Relaxed structures from a DFT study of gaseous NiI2; name: nickel diiodide

They can include metastable forms and fragments. An ion may have rearranged or come apart. Learned potentials proposed many of the starting structures.

The neutral form of NiI2 (2 I and 1 Ni atoms, triplet), relaxed in ωB97X-D3(BJ):
3
pbc="F F F"
Ni 0 0 0
I -2.004 0.482 1.183
I 2.004 -0.482 -1.183

The cation of NiI2 (2 I and 1 Ni atoms, charge +1, doublet), relaxed in ωB97X-D3(BJ):
3
pbc="F F F"
Ni -0.694 0.202 -1.267
I -0.767 0.207 1.293
I 1.462 -0.409 -0.026

The anion of NiI2 (2 I and 1 Ni atoms, charge -1, doublet), relaxed in ωB97X-D3(BJ):
3
pbc="F F F"
Ni -0.001 0.002 0
I 1.207 0.837 1.954
I -1.205 -0.839 -1.954
